Relaxed point defects in Lu2S3 (Ia-3)

Each is one defect in a periodic cell, named by the atoms that it adds and removes. Nearby atoms may have rearranged, and its site needn't be the most stable one. Unless it was free, the lattice is the bulk crystal's, which may come from another functional.

Fe in place of one Lu atom (FeLu31S48, charge -1, atomic moments summing to 3.8 μB), loosely relaxed in r2SCAN:
80
Lattice="0 0 -12.4133 0 12.4133 0 12.4133 0 0" pbc="T T T"
Lu 9.358 2.464 -12.39
Lu 9.346 8.748 -12.399
S 10.71 10.794 -11.399
S 4.435 1.657 -11.318
S 7.991 4.543 -11.314
S 1.786 7.877 -11.321
S 11.365 1.735 -10.786
S 1.097 4.44 -10.759
S 7.314 7.994 -10.759
S 5.096 10.621 -10.767
S 1.631 11.376 -10.701
S 7.867 1.092 -10.626
S 4.537 5.092 -10.644
S 10.764 7.323 -10.624
Lu 0.012 9.375 -9.954
Lu 6.207 3.101 -9.915
Lu 9.954 12.38 -9.385
Lu 2.5 6.21 -9.315
Lu 8.713 6.21 -9.324
Lu 3.68 12.397 -9.344
Lu 12.397 3.079 -8.742
Lu 6.212 9.323 -8.717
S 1.656 1.099 -7.985
S 10.754 5.102 -7.995
S 4.55 7.312 -7.995
S 7.873 11.316 -7.996
S 5.093 1.777 -7.873
S 7.309 4.426 -7.866
S 1.098 7.997 -7.877
S 11.32 10.628 -7.871
S 10.618 1.646 -7.332
S 1.775 4.544 -7.32
S 7.989 7.864 -7.31
S 4.421 10.754 -7.316
Lu 6.206 0.001 -6.21
Lu 12.412 0.001 -6.209
Lu 3.097 2.499 -6.205
Lu 9.32 3.701 -6.21
Lu 6.205 6.207 -6.21
Lu 12.412 6.207 -6.21
Lu 3.091 8.713 -6.211
Lu 9.314 9.916 -6.215
S 7.99 1.66 -5.102
S 4.421 4.551 -5.109
S 10.636 7.872 -5.101
S 1.793 10.768 -5.088
S 5.102 7.989 -4.553
S 1.091 1.787 -4.548
S 11.313 4.417 -4.543
S 7.318 10.638 -4.546
S 4.537 1.098 -4.423
S 7.86 5.102 -4.426
S 1.658 7.312 -4.425
S 10.754 11.316 -4.433
Lu 6.198 3.091 -3.703
Lu 0.014 9.335 -3.679
Lu 8.731 0.018 -3.073
Lu 3.698 6.205 -3.096
Lu 9.911 6.205 -3.106
Lu 2.456 0.035 -3.035
Lu 12.399 3.041 -2.465
Lu 6.204 9.314 -2.504
S 1.647 5.092 -1.796
S 7.874 7.322 -1.775
S 4.543 11.323 -1.794
S 10.78 1.039 -1.718
S 7.314 1.795 -1.652
S 5.097 4.421 -1.66
S 11.313 7.975 -1.662
S 1.046 10.68 -1.634
S 10.624 4.537 -1.099
S 4.419 7.872 -1.105
S 7.976 10.757 -1.101
S 1.702 1.62 -1.02
Fe -0.001 0.001 -0.002
Lu 6.205 0.001 -0.003
Lu 3.065 3.667 -0.021
Lu 6.206 6.208 -0.003
Lu 12.412 6.207 -0.004
Lu 3.051 9.951 -0.03

Fe in place of one Lu atom (FeLu31S48, charge +1, atomic moments summing to 3.8 μB), loosely relaxed in r2SCAN:
80
Lattice="0 0 -12.4133 0 12.4133 0 12.4133 0 0" pbc="T T T"
Fe 12.412 0.004 -12.411
Lu 3.078 3.682 -12.366
Lu 9.34 2.487 -12.337
S 10.832 10.89 -11.484
S 4.433 1.665 -11.335
S 7.997 4.56 -11.303
S 1.799 7.892 -11.323
S 11.401 1.713 -10.782
S 7.321 8.027 -10.783
S 5.022 10.63 -10.771
S 1.58 11.468 -10.825
S 1.085 4.451 -10.745
S 7.864 1.091 -10.612
S 4.532 5.104 -10.636
S 10.764 7.403 -10.633
Lu 6.215 3.12 -9.905
Lu 0.054 9.358 -9.949
Lu 3.676 0.039 -9.323
Lu 9.943 0.016 -9.33
Lu 2.498 6.225 -9.294
Lu 8.717 6.239 -9.316
Lu -0.001 3.104 -8.717
Lu 6.192 9.325 -8.723
S 1.653 1.097 -7.979
S 10.755 5.112 -8.004
S 4.551 7.312 -7.995
S 7.868 11.317 -8.007
S 5.094 1.784 -7.875
S 7.312 4.437 -7.872
S 1.099 8.013 -7.871
S 11.311 10.635 -7.911
S 10.624 1.656 -7.329
S 1.782 4.547 -7.308
S 7.976 7.875 -7.317
S 4.403 10.771 -7.327
Lu 6.206 0.001 -6.209
Lu 12.412 0.001 -6.21
Lu 3.107 2.504 -6.192
Lu 9.304 3.705 -6.214
Lu 6.205 6.207 -6.21
Lu 12.412 6.208 -6.21
Lu 3.106 8.71 -6.206
Lu 9.302 9.91 -6.227
S 8.008 1.644 -5.091
S 4.435 4.539 -5.103
S 10.628 7.868 -5.111
S 1.787 10.759 -5.092
S 1.099 1.779 -4.507
S 11.311 4.401 -4.549
S 5.1 7.978 -4.548
S 7.316 10.63 -4.544
S 4.543 1.098 -4.412
S 7.859 5.102 -4.425
S 1.656 7.304 -4.416
S 10.757 11.318 -4.441
Lu 6.218 3.09 -3.695
Lu -0.001 9.312 -3.702
Lu 3.695 6.176 -3.107
Lu 9.912 6.189 -3.125
Lu 2.468 12.398 -3.088
Lu 8.734 12.375 -3.095
Lu 12.356 3.057 -2.47
Lu 6.195 9.294 -2.514
S 1.648 5.012 -1.788
S 7.878 7.311 -1.783
S 4.548 11.324 -1.808
S 11.326 7.963 -1.676
S 10.83 0.947 -1.595
S 7.389 1.785 -1.648
S 5.09 4.388 -1.637
S 1.013 10.699 -1.638
S 10.612 4.524 -1.096
S 4.413 7.855 -1.118
S 7.977 10.749 -1.085
S 1.577 1.524 -0.934
Lu 9.333 8.733 -0.055
Lu 3.072 9.928 -0.083
Lu 6.205 0 -0.003
Lu -0.001 6.208 -0.004
Lu 6.205 6.208 -0.003

Fe in place of one Lu atom (FeLu31S48, charge +3, atomic moments summing to 3.7 μB), loosely relaxed in r2SCAN:
80
Lattice="0 0 -12.4133 0 12.4133 0 12.4133 0 0" pbc="T T T"
Fe 0.016 0.025 -12.39
Lu 9.34 2.472 -12.372
Lu 3.104 3.687 -12.362
S 10.821 10.847 -11.477
S 4.446 1.665 -11.331
S 8.016 4.552 -11.312
S 1.802 7.895 -11.317
S 11.489 1.578 -10.86
S 1.084 4.447 -10.752
S 7.318 8.026 -10.784
S 5.001 10.629 -10.769
S 1.556 11.489 -10.837
S 7.893 1.099 -10.615
S 4.542 5.112 -10.631
S 10.767 7.396 -10.635
Lu 6.226 3.124 -9.907
Lu 0.046 9.342 -9.943
Lu 3.686 0.057 -9.311
Lu 2.507 6.228 -9.291
Lu 8.725 6.236 -9.323
Lu 9.934 12.351 -9.345
Lu 0.055 3.111 -8.726
Lu 6.177 9.312 -8.732
S 1.662 1.089 -7.971
S 10.772 5.101 -8.025
S 4.541 7.316 -7.98
S 7.856 11.306 -8.019
S 5.111 1.788 -7.871
S 7.317 4.436 -7.875
S 1.101 8.015 -7.864
S 11.318 10.612 -7.892
S 10.627 1.652 -7.413
S 1.785 4.545 -7.303
S 7.977 7.872 -7.322
S 4.39 10.775 -7.32
Lu 6.207 -0.001 -6.208
Lu 12.405 0.005 -6.211
Lu 3.12 2.509 -6.188
Lu 9.313 3.687 -6.234
Lu 6.207 6.208 -6.209
Lu 12.409 6.211 -6.207
Lu 3.091 8.726 -6.185
Lu 9.294 9.904 -6.229
S 8.024 1.635 -5.097
S 4.437 4.541 -5.099
S 10.625 7.874 -5.108
S 1.78 10.768 -5.023
S 11.305 4.401 -4.557
S 1.096 1.8 -4.523
S 5.095 7.98 -4.547
S 7.304 10.626 -4.547
S 4.553 1.103 -4.399
S 7.868 5.098 -4.438
S 1.634 7.321 -4.39
S 10.745 11.331 -4.448
Lu 6.234 3.096 -3.689
Lu 12.36 9.322 -3.683
Lu 2.469 0.046 -3.076
Lu 3.683 6.177 -3.105
Lu 9.903 6.189 -3.125
Lu 8.73 12.359 -3.098
Lu 12.35 3.067 -2.483
Lu 6.188 9.292 -2.514
S 1.645 5.006 -1.788
S 7.87 7.306 -1.789
S 4.525 11.32 -1.808
S 11.329 7.969 -1.67
S 10.845 0.937 -1.594
S 7.395 1.779 -1.648
S 5.095 4.391 -1.641
S 0.938 10.821 -1.571
S 10.61 4.525 -1.097
S 4.395 7.86 -1.114
S 7.967 10.746 -1.087
S 1.577 1.558 -0.927
Lu 9.319 8.732 -0.056
Lu 3.066 9.937 -0.067
Lu 0.003 6.209 -0.008
Lu 6.207 6.209 -0.005
Lu 6.205 12.407 0.001

Fe in place of one Lu atom (FeLu31S48, charge -3, atomic moments summing to 2.2 μB), loosely relaxed in r2SCAN:
80
Lattice="0 0 -12.4133 0 12.4133 0 12.4133 0 0" pbc="T T T"
Lu 9.264 2.471 -12.411
Lu 3.112 3.731 -12.407
Lu 0.009 6.222 -12.396
Lu 6.198 6.212 -12.391
Lu 9.293 8.717 -12.392
Lu 3.13 10.021 -12.371
Lu 6.046 12.356 -12.368
Lu 0.087 0.004 -12.337
S 4.382 1.711 -11.369
S 7.965 4.517 -11.289
S 1.792 7.876 -11.324
S 10.622 10.761 -11.324
S 5.215 10.455 -10.8
S 11.286 1.812 -10.747
S 1.088 4.435 -10.743
S 7.332 7.955 -10.727
S 7.831 1.063 -10.644
S 4.545 5.114 -10.614
S 10.761 7.308 -10.622
Fe 3.702 12.111 -10.597
S 1.608 11.314 -10.545
Lu 6.14 3.021 -9.888
Lu 0.029 9.358 -9.929
Lu 9.901 0 -9.33
Lu 2.485 6.23 -9.318
Lu 8.719 6.192 -9.302
Lu 0.028 3.065 -8.675
Lu 6.18 9.335 -8.652
S 1.63 1.14 -7.998
S 10.769 5.117 -7.961
S 4.547 7.262 -7.981
S 7.88 11.319 -7.987
S 7.327 4.432 -7.865
S 1.108 8.012 -7.857
S 11.298 10.637 -7.865
S 5.135 1.84 -7.812
S 10.58 1.668 -7.316
S 1.793 4.584 -7.299
S 7.998 7.857 -7.288
S 4.505 10.677 -7.199
Lu 6.159 0.019 -6.264
Lu 0.038 0.053 -6.267
Lu 3.119 2.468 -6.293
Lu 9.297 3.713 -6.201
Lu 0.021 6.229 -6.2
Lu 6.205 6.182 -6.203
Lu 3.157 8.729 -6.212
Lu 9.297 9.935 -6.195
S 7.992 1.663 -5.085
S 4.409 4.549 -5.089
S 10.632 7.879 -5.091
S 1.767 10.767 -5.122
S 1.089 1.798 -4.541
S 11.315 4.436 -4.541
S 5.135 7.956 -4.53
S 7.322 10.641 -4.54
S 4.528 1.112 -4.429
S 7.867 5.106 -4.403
S 1.665 7.339 -4.407
S 10.759 11.343 -4.44
Lu 6.193 3.079 -3.703
Lu 0.001 9.354 -3.705
Lu 2.485 0.009 -3.117
Lu 3.708 6.218 -3.083
Lu 9.924 6.209 -3.085
Lu 8.702 12.41 -3.079
Lu 12.399 3.082 -2.485
Lu 6.218 9.306 -2.493
S 4.551 11.262 -1.908
S 1.634 5.117 -1.792
S 7.883 7.283 -1.757
S 10.752 1.089 -1.749
S 7.277 1.759 -1.656
S 5.11 4.436 -1.658
S 11.311 8.001 -1.651
S 1.078 10.668 -1.668
S 1.786 1.692 -1.116
S 10.62 4.547 -1.084
S 4.429 7.859 -1.096
S 7.986 10.75 -1.101

Fe in place of one Lu atom (FeLu31S48, charge -2, atomic moments summing to 2.9 μB), relaxed in r2SCAN:
80
Lattice="0 0 -12.4133 0 12.4133 0 12.4133 0 0" pbc="T T T"
Lu 9.28 2.487 -12.407
Lu 3.094 3.735 -12.412
Lu 6.196 6.207 -12.388
Lu 12.41 6.216 -12.398
Lu 9.291 8.715 -12.396
Lu 3.098 9.969 -12.375
Lu 0.01 12.412 -12.387
Lu 6.133 12.379 -12.349
S 4.446 1.728 -11.406
S 7.977 4.531 -11.29
S 1.789 7.868 -11.312
S 10.625 10.755 -11.305
S 11.295 1.793 -10.753
S 5.178 10.492 -10.813
S 1.089 4.43 -10.746
S 7.324 7.965 -10.731
S 7.857 1.08 -10.624
S 4.54 5.105 -10.618
S 10.76 7.317 -10.617
S 1.613 11.318 -10.593
Fe 3.738 12.232 -10.322
Lu 6.169 3.048 -9.877
Lu 0.026 9.331 -9.908
Lu 2.494 6.21 -9.303
Lu 8.716 6.2 -9.292
Lu 9.909 12.412 -9.305
Lu 0.029 3.066 -8.679
Lu 6.175 9.329 -8.664
S 1.645 1.125 -8.022
S 10.765 5.11 -7.968
S 4.552 7.262 -7.981
S 7.876 11.308 -7.995
S 7.328 4.432 -7.858
S 1.113 8.003 -7.858
S 11.304 10.627 -7.863
S 5.123 1.821 -7.849
S 10.6 1.66 -7.311
S 1.793 4.567 -7.302
S 7.99 7.863 -7.289
S 4.457 10.697 -7.274
Lu 0.05 0.039 -6.272
Lu 6.139 0.007 -6.289
Lu 3.128 2.463 -6.299
Lu 9.304 3.701 -6.2
Lu 0.018 6.218 -6.203
Lu 6.206 6.188 -6.195
Lu 3.159 8.732 -6.22
Lu 9.296 9.931 -6.197
S 7.976 1.654 -5.111
S 4.416 4.541 -5.094
S 10.634 7.873 -5.1
S 1.779 10.763 -5.112
S 1.1 1.793 -4.549
S 11.314 4.433 -4.541
S 5.13 7.971 -4.53
S 7.3 10.642 -4.55
S 4.529 1.091 -4.437
S 7.864 5.093 -4.402
S 1.663 7.336 -4.416
S 10.759 11.341 -4.448
Lu 6.19 3.069 -3.706
Lu 12.409 9.341 -3.714
Lu 2.486 0.011 -3.117
Lu 3.705 6.212 -3.1
Lu 9.913 6.212 -3.093
Lu 8.695 12.412 -3.112
Lu 12.406 3.087 -2.499
Lu 6.204 9.327 -2.487
S 10.747 1.097 -1.772
S 1.636 5.114 -1.791
S 7.863 7.301 -1.764
S 4.535 11.306 -1.811
S 7.295 1.76 -1.653
S 5.105 4.434 -1.659
S 11.307 7.998 -1.651
S 1.085 10.651 -1.666
S 1.774 1.669 -1.092
S 10.624 4.547 -1.092
S 4.415 7.866 -1.093
S 7.996 10.759 -1.104

Fe in place of one Lu atom (FeLu31S48, charge +2, atomic moments summing to 3 μB), loosely relaxed in r2SCAN:
80
Lattice="0 0 -12.4133 0 12.4133 0 12.4133 0 0" pbc="T T T"
Lu 9.338 2.473 -12.369
Lu 3.095 3.685 -12.361
S 10.832 10.862 -11.493
S 4.443 1.665 -11.337
S 8.01 4.55 -11.31
S 1.795 7.897 -11.321
S 11.49 1.577 -10.868
S 1.078 4.444 -10.752
S 7.32 8.023 -10.781
S 5.011 10.631 -10.767
S 1.551 11.487 -10.836
S 7.895 1.094 -10.619
S 4.54 5.105 -10.633
S 10.763 7.404 -10.635
Lu 6.223 3.119 -9.909
Lu 0.047 9.343 -9.941
Lu 3.684 0.055 -9.32
Lu 2.507 6.225 -9.296
Lu 8.721 6.233 -9.316
Lu 9.939 12.361 -9.344
Lu 0.055 3.098 -8.73
Lu 6.181 9.311 -8.725
S 1.664 1.08 -7.973
S 10.775 5.093 -8.025
S 4.54 7.315 -7.981
S 7.863 11.307 -8.014
S 5.103 1.784 -7.874
S 7.314 4.435 -7.876
S 1.104 8.012 -7.867
S 11.318 10.617 -7.896
S 10.629 1.65 -7.408
S 1.782 4.543 -7.311
S 7.977 7.873 -7.318
S 4.391 10.778 -7.324
Lu 6.206 0 -6.209
Lu 12.412 0.001 -6.21
Lu 3.116 2.508 -6.191
Lu 9.31 3.692 -6.234
Lu 6.206 6.207 -6.209
Lu 12.411 6.208 -6.21
Lu 3.099 8.723 -6.186
Lu 9.294 9.906 -6.227
S 8.019 1.638 -5.095
S 4.434 4.541 -5.102
S 10.628 7.872 -5.107
S 1.782 10.765 -5.012
S 11.305 4.403 -4.553
S 1.093 1.797 -4.523
S 5.097 7.98 -4.544
S 7.308 10.63 -4.545
S 4.548 1.107 -4.405
S 7.871 5.1 -4.437
S 1.635 7.323 -4.394
S 10.747 11.335 -4.447
Lu 6.23 3.104 -3.693
Lu 12.356 9.318 -3.689
Lu 2.472 0.053 -3.075
Lu 3.69 6.182 -3.106
Lu 9.905 6.189 -3.121
Lu 8.727 12.36 -3.101
Lu 12.362 3.072 -2.48
Lu 6.188 9.295 -2.51
S 1.648 5.011 -1.786
S 7.871 7.309 -1.787
S 4.516 11.32 -1.801
S 7.4 1.784 -1.653
S 11.334 7.971 -1.667
S 10.859 0.928 -1.585
S 5.09 4.393 -1.638
S 0.922 10.837 -1.551
S 10.616 4.518 -1.097
S 4.399 7.865 -1.111
S 7.968 10.751 -1.083
S 1.577 1.553 -0.927
Lu 9.316 8.73 -0.058
Lu 3.074 9.941 -0.051
Fe 0 0.002 -0.002
Lu 6.205 0.001 -0.003
Lu -0.001 6.207 -0.004
Lu 6.205 6.208 -0.003

Fe in place of one Lu atom (FeLu63S96, atomic moments summing to 4.5 μB), relaxed in r2SCAN:
160
Lattice="-12.4133 -12.4133 0 -12.4133 0 -12.4133 0 -12.4133 -12.4133" pbc="T T T"
S -14.083 -14.016 -23.837
S -17.508 -16.827 -23.174
S -20.288 -19.729 -23.05
Lu -14.88 -12.447 -21.771
Lu -16.114 -18.612 -21.725
Lu -18.616 -15.514 -21.124
Lu -12.41 -9.33 -21.148
S -20.28 -17.515 -20.402
S -16.953 -13.514 -20.411
S -10.757 -11.317 -20.402
S -19.729 -23.05 -20.288
S -17.515 -20.402 -20.28
S -13.51 -14.209 -20.298
S -14.211 -10.76 -19.767
S -23.05 -20.288 -19.729
S -16.839 -16.964 -19.721
Lu -15.514 -21.123 -18.616
Lu -18.624 -18.623 -18.624
Lu -21.724 -16.114 -18.612
Lu -15.519 -14.917 -18.63
Lu -12.423 -12.408 -18.632
Lu -9.309 -9.912 -18.621
S -16.828 -23.173 -17.508
S -20.403 -20.28 -17.515
S -14.2 -16.963 -17.518
S -10.639 -14.07 -17.524
S -16.837 -10.756 -17.518
S -13.514 -20.411 -16.953
S -19.72 -16.839 -16.964
S -17.518 -14.2 -16.963
S -11.316 -10.633 -16.965
S -13.517 -7.991 -16.965
S -16.964 -19.72 -16.84
S -23.174 -17.509 -16.826
S -10.757 -17.52 -16.836
S -14.071 -13.515 -16.847
S -7.863 -11.309 -16.836
Lu -18.612 -21.724 -16.114
Lu -12.415 -15.52 -16.119
Lu -21.123 -18.616 -15.514
Lu -14.918 -18.63 -15.518
Lu -16.119 -12.415 -15.519
Lu -9.912 -12.416 -15.519
Lu -3.678 -12.417 -15.497
Lu -14.915 -6.205 -15.517
Lu -12.448 -21.77 -14.879
Lu -18.63 -15.519 -14.917
Lu -6.205 -15.518 -14.914
Lu -12.411 -9.307 -14.915
S -10.76 -19.767 -14.21
S -16.964 -17.518 -14.2
S -20.297 -13.51 -14.21
S -7.862 -13.511 -14.194
S -14.072 -11.312 -14.198
S -10.756 -7.302 -14.187
S -14.016 -23.836 -14.083
S -13.516 -16.847 -14.072
S -11.312 -14.199 -14.071
S -17.525 -10.64 -14.07
S -5.06 -10.616 -14.066
S -7.307 -7.99 -14.07
S -13.509 -4.425 -14.07
S -23.837 -14.085 -14.016
S -14.21 -20.298 -13.51
S -20.411 -16.953 -13.514
S -7.992 -16.964 -13.516
S -16.848 -14.072 -13.515
S -4.425 -14.07 -13.509
S -10.628 -10.755 -13.515
S -14.193 -7.862 -13.511
Lu -9.33 -21.149 -12.41
Lu -12.408 -18.632 -12.422
Lu -15.519 -16.119 -12.415
Lu -21.77 -14.879 -12.448
Lu -9.307 -14.915 -12.41
Lu -18.633 -12.423 -12.408
Lu -12.413 -12.413 -12.413
Lu -6.194 -12.404 -12.418
Lu -15.52 -9.911 -12.416
Lu -3.056 -9.947 -12.379
Lu -9.307 -8.708 -12.412
Lu -12.418 -6.194 -12.404
Lu -6.207 -6.207 -12.413
Lu -15.496 -3.678 -12.417
S -10.633 -16.964 -11.315
S -14.199 -14.072 -11.312
S -20.402 -10.756 -11.317
S -7.979 -10.755 -11.311
S -16.835 -7.862 -11.31
S -4.415 -7.874 -11.312
S -10.617 -4.529 -11.316
S -11.318 -20.402 -10.756
S -17.519 -16.837 -10.757
S -19.767 -14.211 -10.761
S -7.302 -14.186 -10.757
S -0.989 -10.742 -10.81
S -13.515 -10.628 -10.755
S -11.311 -7.979 -10.754
S -10.811 -0.991 -10.743
S -14.07 -17.524 -10.64
S -10.755 -13.515 -10.628
S -16.965 -11.316 -10.632
S -4.53 -11.317 -10.617
S -7.863 -7.309 -10.626
S -14.066 -5.06 -10.616
Lu -12.415 -15.52 -9.911
Lu -18.621 -9.309 -9.912
Lu -6.197 -9.308 -9.91
Lu -12.379 -3.057 -9.947
Lu -9.911 -18.622 -9.309
Lu -21.148 -12.41 -9.33
Lu -14.915 -12.411 -9.307
Lu -8.708 -12.412 -9.307
Lu -9.909 -6.197 -9.308
Lu -3.703 -6.21 -9.312
Lu -12.412 -9.307 -8.707
Lu -6.214 -3.103 -8.713
S -16.964 -13.517 -7.991
S -10.755 -11.311 -7.979
S -14.07 -7.307 -7.991
S -1.653 -7.318 -8
S -7.862 -5.107 -7.986
S -11.31 -16.836 -7.862
S -13.511 -14.193 -7.862
S -7.309 -10.627 -7.863
S -5.106 -7.988 -7.863
S -11.312 -4.416 -7.873
S -7.99 -14.07 -7.308
S -14.188 -10.756 -7.302
S -10.627 -7.863 -7.309
S -4.424 -4.547 -7.312
S -7.999 -1.654 -7.318
Lu -15.517 -14.914 -6.205
Lu -12.404 -12.418 -6.194
Lu -6.207 -12.413 -6.207
Lu -9.308 -9.909 -6.196
Lu -3.102 -8.712 -6.214
Lu -12.413 -6.207 -6.206
Lu -6.202 -6.203 -6.202
Lu 0 -6.207 -6.207
Lu -9.312 -3.704 -6.21
Lu -6.207 0 -6.206
S -10.616 -14.066 -5.06
S -7.988 -7.862 -5.106
S -1.776 -4.538 -5.097
S -11.317 -10.618 -4.528
S -7.311 -4.424 -4.546
S -5.097 -1.777 -4.538
S -14.07 -13.509 -4.424
S -7.874 -11.313 -4.416
S -4.546 -7.312 -4.424
Lu -12.417 -15.497 -3.678
Lu -6.211 -9.313 -3.703
Lu -9.946 -12.38 -3.055
Lu -8.713 -6.214 -3.102
S -4.539 -5.097 -1.777
S -7.318 -7.999 -1.653
S -10.743 -10.812 -0.989
Lu -6.207 -6.207 0
Fe 0 0 0
